Relaxed structures: Pd3Au on amorphous ZrO2

The learned potential PET-MAD made the oxide and the electrode by melting and quenching. DFT then relaxed the atoms toward forces of 0.1 eV/Å.

A periodic stack of oxide and electrode (Au20O84Pd59Zr42), relaxed in r2SCAN:
205
Lattice="10.5 0 0 0 10.5 0 0 0 26.5633" pbc="T T T"
Zr 2.916 3.157 0.064
Zr 0.605 6.538 0.245
Zr 8.879 9.922 0.546
O 7.554 8.213 0.703
Zr 9.52 2.943 0.799
Zr 6.277 1.603 1.009
O 2.931 1.009 1.146
O 10.478 4.799 1.065
O 10.229 8.321 1.121
O 10.219 0.946 1.205
O 4.751 3.276 1.212
O 4.514 8.672 1.23
O 7.483 3.392 1.376
Zr 6.187 4.987 1.799
O 4.325 6.154 1.816
O 7.236 10.423 1.758
O 2.136 3.286 2.012
O 1.599 6.614 2.121
O 2.036 9.296 2.232
Zr 1.361 0.699 2.427
Zr 6.616 8.521 2.418
O 7.102 6.469 2.843
Zr 3.365 7.747 2.752
O 9.909 3.063 2.919
O 5.436 1.45 2.979
Zr 0.832 4.622 3.123
Zr 0.258 8.149 3.135
Zr 3.875 2.976 3.267
O 8.365 8.587 3.512
O 10.014 6.226 3.565
O 5.455 4.338 3.677
O 0.069 10.152 3.722
O 5.044 8.286 3.887
O 2.402 1.462 4.016
O 8.135 1.164 4.115
O 2.689 4.545 4.176
O 1.987 7.811 4.346
Zr 8.329 6.702 4.606
Zr 6.149 1.116 4.896
Zr 9.066 2.888 4.924
O 8.087 4.735 4.97
O 0.379 3.942 5.108
O 4.482 2.455 5.23
Zr 9.087 10.167 5.219
O 9.938 8.123 5.451
O 7.087 9.782 5.639
Zr 5.951 4.458 5.662
O 6.503 6.669 5.725
O 4.61 10.386 5.715
Zr 2.913 0.968 5.908
O 7.006 2.69 5.857
Zr 5.39 8.412 6.024
O 9.628 1.369 6.199
Zr 2.183 4.373 6.188
Zr 1.51 7.999 6.271
O 3.597 7.806 6.534
O 1.626 10.022 6.493
O 4.191 4.79 6.59
O 1.362 6.061 6.908
O 2.239 2.496 6.993
Pd 9.344 1.595 8.492
Pd 6.66 4.299 8.64
Au 9.365 9.471 8.649
Au 6.613 1.629 8.678
Au 9.292 4.226 8.69
Pd 4.044 4.545 8.735
Pd 6.628 6.894 8.681
Pd 4.003 7.229 8.682
Pd 6.735 9.505 8.658
Pd 1.507 9.696 8.724
Pd 9.254 6.856 8.78
Au 4.146 9.955 8.794
Pd 1.518 1.816 8.89
Pd 1.357 7.008 8.885
Pd 1.398 4.391 8.994
Au 5.301 2.985 10.758
Pd 8.095 0.339 10.866
Pd 0.198 0.393 10.884
Pd 7.997 2.914 10.856
Pd 5.318 5.636 10.879
Au 7.963 5.556 10.921
Au 5.37 8.247 10.926
Pd 2.793 0.428 11.01
Pd 5.443 0.378 10.971
Pd 0.088 2.992 10.998
Pd 2.708 3.046 10.995
Pd 2.723 5.696 10.994
Au 8.028 8.219 10.955
Pd 0.16 8.271 10.976
Pd 2.74 8.31 10.973
Pd 0.098 5.634 11.055
Au 6.736 1.55 13.125
Pd 1.463 1.633 13.148
Pd 4.078 1.597 13.141
Pd 9.378 1.599 13.1
Au 6.654 4.219 13.089
Au 4.003 4.251 13.135
Pd 4.039 6.897 13.142
Pd 9.292 4.226 13.15
Pd 1.381 4.269 13.168
Pd 1.43 6.899 13.167
Pd 6.653 6.86 13.186
Pd 9.297 6.878 13.168
Pd 6.73 9.447 13.186
Pd 1.484 9.528 13.151
Pd 4.101 9.495 13.178
Pd 9.359 9.512 13.15
Pd 2.823 0.239 15.342
Pd 2.75 2.844 15.305
Pd 5.363 2.791 15.321
Pd 0.145 2.883 15.317
Pd 0.102 5.516 15.336
Pd 2.713 5.502 15.324
Pd 5.314 5.465 15.322
Au 7.97 5.511 15.345
Pd 2.767 8.11 15.342
Au 0.113 8.168 15.345
Pd 5.447 0.171 15.381
Pd 8.062 0.206 15.397
Pd 0.179 0.283 15.357
Au 8.018 2.836 15.35
Pd 5.368 8.078 15.363
Pd 7.976 8.153 15.4
Pd 6.778 1.448 17.528
Au 4.02 4.04 17.454
Pd 6.63 4.091 17.497
Pd 9.264 4.183 17.531
Pd 6.623 6.718 17.496
Pd 4.115 9.314 17.453
Pd 4.197 1.385 17.617
Au 1.557 1.51 17.589
Au 9.396 1.56 17.649
Au 1.379 4.161 17.552
Pd 4.017 6.713 17.589
Au 1.378 6.809 17.565
Pd 9.228 6.789 17.574
Pd 1.526 9.411 17.567
Pd 6.711 9.313 17.727
Au 9.38 9.415 17.76
O 6.204 4.081 19.514
O 4.184 6.143 19.744
O 4.915 0.967 19.914
O 6.552 8.983 19.937
O 7.98 6.06 20.144
Zr 6.131 6.995 20.181
O 2.939 2.837 20.3
O 1.447 5.465 20.444
O 0.625 7.892 20.394
O 7.6 1.962 20.463
Zr 10.002 6.205 20.461
Zr 4.479 4.135 20.571
O 9.835 4.032 20.665
Zr 0.277 9.896 20.744
Zr 2.68 7.252 20.834
O 2.496 9.464 20.798
Zr 6.584 0.346 20.92
O 0.99 1.274 20.907
Zr 7.768 3.889 20.869
Zr 3.224 0.822 21.016
O 8.796 9.973 21.215
Zr 1.276 3.543 21.307
O 4.688 7.775 21.539
O 6.017 5.321 21.695
O 3.16 4.814 22.054
O 5.19 2.969 22.264
O 4.894 0.085 22.393
O 9.667 6.351 22.392
O 2.393 7.287 22.822
O 0.295 9.403 22.838
O 2.679 1.668 22.862
O 8.096 3.76 22.922
O 7.266 0.801 23.1
Zr 8.719 9.867 23.245
O 0.875 3.954 23.308
Zr 4.979 8.573 23.336
O 7.045 8.542 23.357
Zr 5.717 4.68 23.62
O 9.748 1.142 23.926
Zr 4.623 1.736 23.886
Zr 2.498 5.285 23.909
Zr 9.394 5.303 24.072
O 7.332 5.84 24.151
O 4.431 6.245 24.194
Zr 1.547 8.523 24.239
O 3.384 9.488 24.232
Zr 1.208 1.511 24.42
Zr 8.068 2.283 24.37
O 3.796 3.725 24.511
O 0.864 6.463 24.676
O 6.151 2.899 24.759
O 8.79 9.199 25.229
O 3.161 1.495 25.322
O 9.138 3.685 25.4
Zr 7.387 7.497 25.372
O 5.396 8.23 25.374
O 1.268 10.244 25.399
O 9.203 6.497 25.752
O 0.997 2.696 26.028
O 5.278 0.582 26.145
O 2.461 7.959 26.148
O 2.643 5.261 26.194
O 8.104 1.379 26.349
Zr 4.264 6.783 26.384
Zr 3.451 10.048 26.403
O 6.147 5.926 26.546

A periodic stack of oxide and electrode (Au20O84Pd59Zr42), relaxed in r2SCAN:
205
Lattice="10.5 0 0 0 10.5 0 0 0 26.7013" pbc="T T T"
O 3.137 8.399 0.039
Zr 2.436 3.003 0.134
O 3.365 0.96 0.325
Zr 9.74 3.289 0.402
Zr 7.158 6.022 0.551
O 1.018 4.526 0.697
O 0.618 2.037 1.245
Zr 9.393 8.706 1.235
O 3.232 6.217 1.306
O 0.386 7.081 1.276
O 8.097 2.565 1.409
O 8.956 5.021 1.399
O 3.825 3.107 1.827
Zr 2.31 8.192 1.842
O 0.808 9.572 1.802
O 6.181 0.984 1.891
O 6.201 5.015 2.076
O 7.963 7.545 2.134
Zr 4.193 1.083 2.225
O 3.751 9.414 2.548
O 8.962 10.193 2.553
Zr 4.141 4.995 2.664
Zr 0.434 5.653 2.839
Zr 0.295 0.76 2.851
Zr 7.822 3.997 3
O 2.37 1.242 3.31
O 6.548 9.277 3.502
O 2.151 4.653 3.565
O 1.769 7.277 3.635
Zr 7.403 0.643 3.673
O 9.193 1.818 3.828
O 6.57 2.717 3.843
O 9.704 4.339 3.844
O 4.643 6.781 3.762
O 9.737 6.868 4.069
Zr 7.832 7.728 4.21
Zr 4.784 8.844 4.28
O 4.727 0.642 4.399
O 4.501 4.204 4.606
O 7.383 5.561 4.562
O 0.604 0.272 4.835
O 8.536 9.392 5.135
Zr 2.549 0.785 5.236
Zr 2.51 4.146 5.529
O 3.074 9.197 5.47
Zr 5.449 5.869 5.632
Zr 1.922 7.432 5.65
O 6.069 7.799 5.594
O 7.308 1.235 5.696
Zr 5.661 2.456 5.684
O 1.165 2.614 5.657
Zr 9.363 5.387 5.71
Zr 9.745 1.856 5.795
O 0.9 5.545 5.861
O 3.412 6.073 6.123
O 3.61 2.328 6.163
O 9.081 3.598 6.593
O 8.586 7.037 6.553
O 6.05 4.186 6.674
O 0.581 8.382 6.761
Zr 9.199 9.008 6.948
O 9.811 0.487 7.23
Pd 8.589 3.595 8.739
Pd 8.789 6.244 8.671
Pd 3.193 1.634 8.768
Pd 5.786 1.662 8.791
Pd 0.777 3.401 8.816
Pd 5.977 4.308 8.776
Pd 0.954 5.997 8.816
Pd 0.664 0.744 8.916
Pd 3.304 4.236 8.87
Au 3.496 6.893 8.903
Pd 6.162 6.955 8.903
Pd 0.773 8.583 8.918
Pd 3.266 9.525 8.917
Pd 5.847 9.587 8.88
Au 8.325 0.926 9.024
Pd 8.234 8.72 9.431
Pd 10.038 4.973 10.923
Pd 4.547 0.296 11.046
Pd 9.903 2.372 11.01
Pd 7.29 2.727 10.985
Au 4.65 2.923 11.02
Au 7.442 5.49 10.955
Pd 4.791 5.56 11.027
Pd 1.967 0.086 11.078
Pd 2.02 2.694 11.055
Pd 2.158 5.346 11.126
Au 9.962 7.572 11.107
Pd 2.143 7.987 11.126
Pd 4.829 8.205 11.07
Pd 9.85 10.236 11.111
Pd 7.117 10.482 11.187
Au 8.555 1.254 13.235
Pd 5.926 1.527 13.248
Au 8.657 3.927 13.189
Au 6.114 6.767 13.225
Au 0.733 1.305 13.303
Pd 3.34 1.558 13.26
Au 0.835 3.972 13.259
Pd 6.047 4.136 13.268
Pd 3.463 4.151 13.311
Pd 8.707 6.543 13.301
Pd 0.835 6.6 13.303
Au 3.458 6.793 13.28
Pd 8.583 9.12 13.25
Pd 0.725 9.187 13.291
Pd 3.337 9.448 13.27
Pd 5.965 9.391 13.28
Pd 7.309 0.085 15.439
Au 4.657 0.267 15.443
Pd 9.966 7.938 15.448
Pd 7.334 7.965 15.431
Pd 4.713 8.113 15.439
Pd 9.921 0.023 15.504
Pd 2.042 0.184 15.542
Au 7.316 2.742 15.53
Pd 4.702 2.902 15.532
Au 10.007 5.295 15.512
Pd 2.178 5.435 15.492
Pd 4.768 5.492 15.52
Pd 2.102 8.083 15.458
Au 9.985 2.667 15.631
Pd 2.119 2.807 15.556
Pd 7.341 5.34 15.591
Pd 5.979 9.413 17.545
Pd 6.021 1.515 17.637
Au 0.828 6.73 17.642
Pd 8.6 9.236 17.575
Pd 8.614 1.311 17.687
Pd 3.532 4.323 17.748
Au 8.679 6.58 17.716
Pd 3.439 6.914 17.67
Pd 0.742 9.319 17.659
Pd 3.349 9.561 17.693
Pd 0.942 4.083 17.798
Au 6.034 6.767 17.759
Au 0.762 1.416 17.852
Au 3.414 1.718 17.909
Pd 8.749 3.918 17.914
Pd 6.107 4.121 17.926
O 4.522 9.583 19.492
O 8.195 8.801 19.558
O 1.397 4.805 19.789
O 5.836 3.629 20.022
O 8.827 3.606 20.092
Zr 10.107 8.556 20.21
Zr 2.658 6.391 20.287
O 1.688 8.286 20.291
Zr 6.363 9.097 20.371
O 10.16 10.471 20.696
O 9.561 6.514 20.792
Zr 10.292 4.64 20.926
Zr 4.175 2.976 21
Zr 3.117 9.646 21.007
O 2.936 1.272 21.288
O 3.511 4.837 21.38
O 3.912 7.564 21.368
Zr 7.282 3.389 21.506
O 6.68 7.49 21.539
O 7.313 10.487 21.511
O 5.686 2.042 21.983
O 4.955 9.675 22.014
O 1.589 6.326 22.229
Zr 9.208 0.109 22.422
O 9.672 8.557 22.359
O 0.886 3.608 22.553
O 8.907 4.6 22.571
Zr 8.533 6.713 22.685
O 8.297 2.062 22.766
O 1.898 9.759 22.751
O 6.362 4.477 22.885
Zr 5.146 7.569 23.028
Zr 6.098 0.482 23.229
O 3.609 3.102 23.167
Zr 2.175 1.431 23.262
Zr 2.479 4.817 23.293
O 0.124 1.167 23.448
Zr 1.258 7.987 23.691
Zr 9.76 3.019 23.912
O 4.404 5.798 23.995
O 10.013 6.649 23.98
O 7.09 7.212 24.003
O 7.829 10.14 24.065
O 3.762 0.646 24.182
O 3.337 8.066 24.328
O 5.519 9.171 24.292
Zr 5.504 3.877 24.584
O 6.156 1.918 24.976
O 1.587 2.689 25.028
O 1.869 5.979 24.971
O 9.799 4.47 25.375
Zr 7.203 8.725 25.44
O 0.614 8.305 25.499
O 8.932 2.085 25.652
Zr 4.042 9.88 25.679
O 3.832 4.264 25.934
O 6.776 4.595 25.916
Zr 3.732 6.534 25.923
Zr 0.054 6.287 25.976
O 5.71 7.19 26.39
O 8.606 7.308 26.361
O 5.898 10.1 26.45
Zr 7.264 1.203 26.68
O 8.412 9.966 26.672

A periodic stack of oxide and electrode (Au20O84Pd59Zr42), relaxed in r2SCAN:
205
Lattice="10.5 0 0 0 10.5 0 0 0 27.0417" pbc="T T T"
O 3.456 3.09 0.185
Zr 4.513 4.966 0.17
O 6.184 6.265 0.229
Zr 8.232 10.42 0.221
Zr 8.065 3.086 0.343
O 9.946 4.146 0.381
O 2.063 8.893 0.596
O 3.444 0.562 0.904
O 1.168 1.672 0.897
O 3.273 6.412 0.923
O 6.629 1.014 1.113
O 9.97 9.695 1.243
O 9.065 1.554 1.335
O 8.457 6.929 1.289
Zr 6.434 7.619 1.733
O 1.734 4.141 1.796
O 4.968 9.012 1.816
O 0.716 6.577 1.98
O 7.552 9.312 2.098
Zr 2.956 2.414 2.165
O 7.873 3.97 2.205
O 4.457 4.56 2.368
Zr 2.996 9.432 2.388
Zr 10.148 4.597 2.473
Zr 9.796 7.956 2.518
Zr 10.486 0.804 2.555
O 4.885 1.983 2.607
Zr 2.685 5.716 2.934
Zr 6.075 0.142 2.991
O 2.118 0.781 3.118
Zr 6.201 3.483 3.201
O 0.78 9.264 3.339
O 10.482 2.814 3.438
O 9.169 5.96 3.547
O 2.998 7.684 3.544
O 6.331 6.988 3.58
O 7.041 1.714 3.943
O 4.282 10.256 3.914
O 0.979 5.113 4.221
O 9.472 0.441 4.312
O 2.807 2.967 4.314
O 9.227 8.17 4.586
O 3.469 5.628 4.949
O 6.783 9.775 4.872
O 6.169 4.144 5.028
Zr 3.124 0.945 5.125
Zr 6.781 7.785 5.298
Zr 0.846 3.266 5.362
Zr 9.918 6.23 5.369
Zr 0.184 9.52 5.381
Zr 7.96 0.768 5.615
Zr 3.093 7.555 5.598
O 1.104 1.245 5.747
O 2.403 9.534 5.672
O 0.948 7.456 5.898
Zr 4.081 3.952 6.088
O 9.648 4.286 6.053
O 4.997 7.801 6.119
O 4.447 1.966 6.154
O 7.954 6.363 6.222
O 9.101 9.997 6.706
O 7.747 2.386 6.818
O 2.204 3.805 6.822
Zr 7.434 4.383 6.751
O 5.488 4.786 7.31
Pd 1.596 10.156 7.568
Pd 8.229 10.096 8.75
Pd 7.816 2.258 8.977
Pd 2.45 3.498 9.033
Pd 8.171 7.526 9.006
Au 5.563 8.209 9.062
Pd 5.624 0.333 9.155
Pd 5.416 5.58 9.238
Pd 0.085 5.911 9.219
Pd 2.717 6.055 9.198
Pd 10.33 3.335 9.275
Pd 0.207 8.513 9.293
Pd 2.913 8.627 9.251
Pd 0.143 0.717 9.383
Au 2.985 0.887 9.366
Au 5.162 2.939 9.354
Pd 8.094 4.969 9.392
Pd 6.823 9.507 11.235
Pd 1.249 4.627 11.317
Pd 6.696 6.882 11.308
Pd 4.091 7.126 11.317
Pd 6.648 1.62 11.382
Pd 1.413 2.028 11.389
Au 9.221 2.03 11.368
Pd 6.601 4.229 11.447
Pd 3.901 4.52 11.379
Pd 9.334 6.971 11.354
Pd 1.463 7.245 11.371
Au 9.41 9.715 11.391
Pd 4.213 9.758 11.381
Pd 1.569 9.88 11.418
Pd 4.032 1.907 11.581
Au 0.018 3.2 13.528
Pd 5.266 5.739 13.544
Au 7.887 5.665 13.493
Au 0.046 5.858 13.517
Pd 2.684 5.862 13.533
Pd 5.416 8.329 13.526
Pd 8.012 8.297 13.506
Pd 8.009 0.407 13.559
Au 5.374 0.473 13.612
Pd 0.105 0.576 13.621
Pd 2.716 0.635 13.619
Pd 7.868 3.023 13.564
Pd 5.259 3.139 13.608
Pd 2.651 3.261 13.592
Pd 0.124 8.486 13.601
Au 2.777 8.498 13.558
Pd 9.192 4.428 15.646
Pd 6.556 4.38 15.72
Pd 9.213 7.12 15.708
Pd 1.327 7.17 15.732
Pd 6.642 1.774 15.772
Pd 9.231 1.802 15.76
Pd 3.993 1.854 15.765
Au 1.342 4.543 15.791
Pd 3.954 4.468 15.796
Pd 6.575 7.002 15.784
Au 3.958 7.081 15.83
Au 6.692 9.608 15.785
Pd 4.001 9.711 15.811
Pd 1.388 9.778 15.793
Au 1.379 1.901 15.852
Pd 9.323 9.707 15.876
Pd 7.983 5.668 17.679
Au 5.302 0.524 17.908
Pd 7.984 3.056 17.902
Au 5.2 3.155 17.909
Pd 2.44 8.408 17.875
Au 2.554 0.651 18.048
Pd 2.452 5.671 17.978
Pd 5.298 5.77 17.974
Pd 7.98 8.234 18.055
Pd 5.271 8.401 18.055
Au 7.992 0.395 18.178
Au 10.433 4.347 18.204
Pd 10.393 6.967 18.166
Au 10.461 1.689 18.296
Pd 10.418 9.545 18.355
O 2.092 6.861 19.905
O 4.883 5.431 20.063
O 4.903 8.78 20.148
Zr 8.349 6.037 20.214
O 2.942 0.528 20.422
O 5.391 2.259 20.608
O 7.52 4.366 20.575
Zr 3.929 7.149 20.638
O 0.071 9.349 20.598
Zr 4.95 0.313 20.785
Zr 1.095 0.747 21.127
O 0.89 2.749 21.075
O 10.071 5.777 21.208
Zr 5.661 4.055 21.336
Zr 0.852 7.473 21.454
O 7.555 7.458 21.526
O 6.757 10.275 21.725
Zr 8.661 9.598 21.759
O 2.644 8.351 22.05
O 9.634 0.792 22.156
Zr 0.49 4.168 22.349
O 4.54 6.308 22.484
O 1.623 5.959 22.719
O 4.403 0.387 22.822
O 9.996 8.283 22.837
O 1.841 0.56 22.984
O 4.516 3.533 23.041
O 6.727 4.928 23.077
Zr 6.514 6.985 23.189
O 7.243 1.992 23.54
O 2.109 3.618 23.488
O 9.864 3.309 23.72
O 5.351 8.639 23.768
O 8.206 9.913 23.826
Zr 6.193 0.155 23.941
Zr 3.151 1.866 23.855
Zr 3.281 5.291 23.852
Zr 3.253 9.012 23.877
Zr 9.172 1.501 24.082
O 8 7.059 24.474
Zr 6.322 3.613 24.602
Zr 9.719 8.639 24.841
O 5.023 1.934 24.912
O 3.217 7.222 24.891
O 1.363 8.858 25.119
O 4.869 5 25.193
O 3.339 0.067 25.272
O 1.672 2.003 25.429
O 10.098 0.108 25.568
O 7.855 4.495 25.752
O 8.167 1.704 25.925
O 2.198 5.102 25.888
O 6.213 10.362 25.945
O 10.342 6.905 25.978
Zr 1.617 0.117 26.437
Zr 8.322 6.38 26.39
O 8.309 8.601 26.359
Zr 1.85 7.168 26.476
Zr 1.349 3.476 26.771
Zr 5.038 1.287 26.892
O 5.987 3.282 26.986

A periodic stack of oxide and electrode (Au20O84Pd59Zr42), relaxed in r2SCAN:
205
Lattice="10.5 0 0 0 10.5 0 0 0 26.1707" pbc="T T T"
O 8.628 3.549 0.069
Zr 4.179 6.798 0.149
Zr 7.252 9.155 0.1
O 8.122 0.484 0.155
Zr 6.774 2.213 0.185
O 2.291 6.441 0.546
O 10.409 1.859 0.989
O 0.37 4.435 1.137
O 8.393 7.784 1.134
O 3.712 8.626 1.213
O 0.079 9.66 1.337
O 2.692 0.908 1.37
O 5.308 1.724 1.565
O 3.08 4.22 1.808
O 7.924 5.141 1.929
O 5.263 6.615 1.934
O 0.331 7.116 1.872
O 6.125 9.455 1.885
O 7.625 2.262 2.137
Zr 9.258 3.461 2.137
Zr 1.634 5.533 2.4
Zr 0.924 0.752 2.473
Zr 3.79 2.596 2.604
Zr 9.44 8.308 2.849
Zr 6.629 0.649 3.03
Zr 4.658 8.38 3.047
O 8.437 10.122 3.247
Zr 6.548 5.652 3.292
O 10.065 2.038 3.539
O 10.279 4.649 3.624
O 2.827 7.027 3.554
O 2.138 1.992 3.697
O 5.141 4.14 3.713
O 7.917 7.197 3.955
O 0.408 9.842 3.977
O 4.973 1.56 4.131
O 3.291 9.525 4.165
O 2.315 4.581 4.443
O 5.865 9.601 4.387
O 5.365 6.961 4.603
O 10.476 7.291 4.571
O 7.586 4.519 4.731
O 7.498 1.573 4.845
Zr 0.783 3.253 4.84
Zr 1.722 8.344 4.893
Zr 9.237 0.524 5.009
Zr 6.038 3.064 5.321
Zr 3.74 5.733 5.255
Zr 9.194 5.793 5.312
Zr 4.41 0.068 5.705
Zr 6.883 8.235 5.793
O 0.229 1.642 5.974
O 8.492 9.42 5.99
O 2.687 7.12 6.22
O 4.941 4.531 6.311
O 10.383 4.5 6.257
Pd 1.677 0.097 6.592
O 5.131 1.718 6.595
O 7.858 6.657 6.59
O 5.32 9.112 6.762
Pd 9.071 2.08 7.374
Pd 9.756 9.676 7.778
Pd 1.938 8.16 7.926
Pd 10.041 4.437 8.423
Pd 4.801 4.723 8.419
Pd 2.058 5.408 8.456
Pd 9.962 7.091 8.513
Pd 4.895 1.801 8.635
Pd 2.399 2.821 8.555
Pd 7.293 6.625 8.639
Pd 7.375 3.988 8.725
Pd 4.862 9.395 8.782
Pd 2.596 0.179 8.947
Pd 7.485 9.291 8.947
Pd 7.412 1.37 9.115
Au 0.146 1.366 9.338
Au 3.774 7.05 9.82
Pd 0.637 9.069 10.026
Au 0.856 3.7 10.714
Pd 8.86 5.509 10.717
Pd 1.011 6.488 10.689
Au 3.475 4.484 10.755
Pd 6.122 5.481 10.781
Pd 3.557 1.765 10.892
Pd 8.741 2.902 10.889
Pd 6.089 8.099 10.905
Pd 8.786 8.092 10.887
Pd 5.991 0.225 11.037
Pd 8.847 0.217 11.04
Pd 5.977 2.891 10.962
Pd 3.512 9.494 11.041
Pd 1.349 0.554 11.573
Au 4.581 6.704 12.789
Pd 2.05 8.255 12.787
Pd 7.332 1.587 13.041
Pd 2.136 2.798 13.003
Pd 7.329 4.216 12.981
Pd 9.989 4.429 12.954
Pd 7.376 6.842 13.006
Pd 10.082 7.011 12.959
Au 10.044 1.794 13.119
Au 2.055 5.527 13.067
Pd 7.501 9.463 13.062
Pd 10.177 9.59 13.086
Pd 4.857 9.3 13.229
Pd 4.708 1.389 13.275
Au 4.599 4.028 13.252
Pd 2.352 0.258 13.925
Au 8.716 5.612 15.138
Pd 3.511 7.716 15.124
Pd 8.443 2.916 15.167
Au 5.959 5.48 15.221
Au 8.979 8.322 15.237
Au 0.644 3.555 15.271
Pd 0.843 6.377 15.34
Au 6.252 8.224 15.335
Pd 7.108 0.345 15.424
Pd 1.161 8.991 15.37
Au 9.854 0.572 15.546
Pd 3.129 2.385 15.499
Au 5.775 2.722 15.535
Pd 3.219 5.051 15.575
Pd 4.43 10.464 15.61
Au 1.517 0.851 17.143
Pd 7.446 4.381 17.365
Au 4.91 6.871 17.412
Pd 9.724 2.571 17.537
Pd 7.768 7.085 17.536
Au 2.979 9.045 17.542
Au 10.076 5.299 17.633
Pd 0.056 7.974 17.611
Au 8.534 9.784 17.584
Pd 7.135 1.738 17.729
Pd 1.893 3.548 17.703
Pd 4.608 4.119 17.668
Pd 4.111 1.312 17.843
Pd 2.268 6.322 17.811
Pd 5.851 9.641 17.8
O 7.3 6.388 19.586
O 0.872 3.342 19.665
O 0.106 10.377 19.711
O 7.335 2.363 19.765
O 4.949 4.538 19.847
O 3.376 1.486 19.86
O 1.882 7.034 19.989
O 4.779 8.185 19.99
O 6.446 10.005 19.956
Zr 8.333 0.537 20.083
Zr 7.031 4.356 20.175
Zr 1.177 1.507 20.331
Zr 0.773 5.297 20.375
Zr 3.954 6.433 20.432
Zr 0.444 8.557 20.581
Zr 4.351 10.167 20.61
Zr 6.89 7.971 20.66
O 8.749 9.126 20.932
O 9.927 6.752 20.959
Zr 4.107 3.057 21.081
O 2.722 4.843 21.095
O 9.712 1.69 21.212
O 2.433 9.613 21.255
O 8.598 4.363 21.517
O 5.676 6.474 21.717
O 4.761 1.249 21.946
O 6.128 3.527 21.934
O 2.117 2.159 22.01
O 7.519 0.556 22.188
O 3.279 7.196 22.368
O 5.244 9.205 22.369
O 0.636 5.233 22.455
O 0.34 8.934 22.611
Zr 8.529 2.423 22.716
O 7.818 7.501 22.653
Zr 9.144 5.755 22.906
O 3.816 3.825 22.983
Zr 8.788 9.499 23.065
Zr 2.458 5.485 23.281
Zr 2.366 8.82 23.36
Zr 5.712 0.474 23.612
Zr 5.692 7.492 23.558
O 9.63 3.674 23.802
O 9.428 0.793 23.871
Zr 2.748 2.213 23.922
O 3.361 0.149 24.011
Zr 5.638 4.004 23.982
O 7.334 5.256 23.965
O 6.994 2.194 24.195
O 6.977 9.338 24.164
O 1.561 7.084 24.29
O 4.492 5.803 24.428
O 1.941 4.067 24.707
O 4.621 2.288 24.782
O 4.07 8.312 24.822
O 1.121 1.659 24.986
O 9.612 6.111 25.139
O 9.411 8.897 25.073
O 1.54 9.408 25.37
Zr 0.184 3.45 25.538
O 6.404 7.216 25.612
O 5.518 0.067 25.7
Zr 10.22 0.247 25.711
O 6.158 4.198 26.047
Zr 0.449 7.601 26.005
Zr 7.79 5.637 26.064
Zr 3.553 10.171 26.12
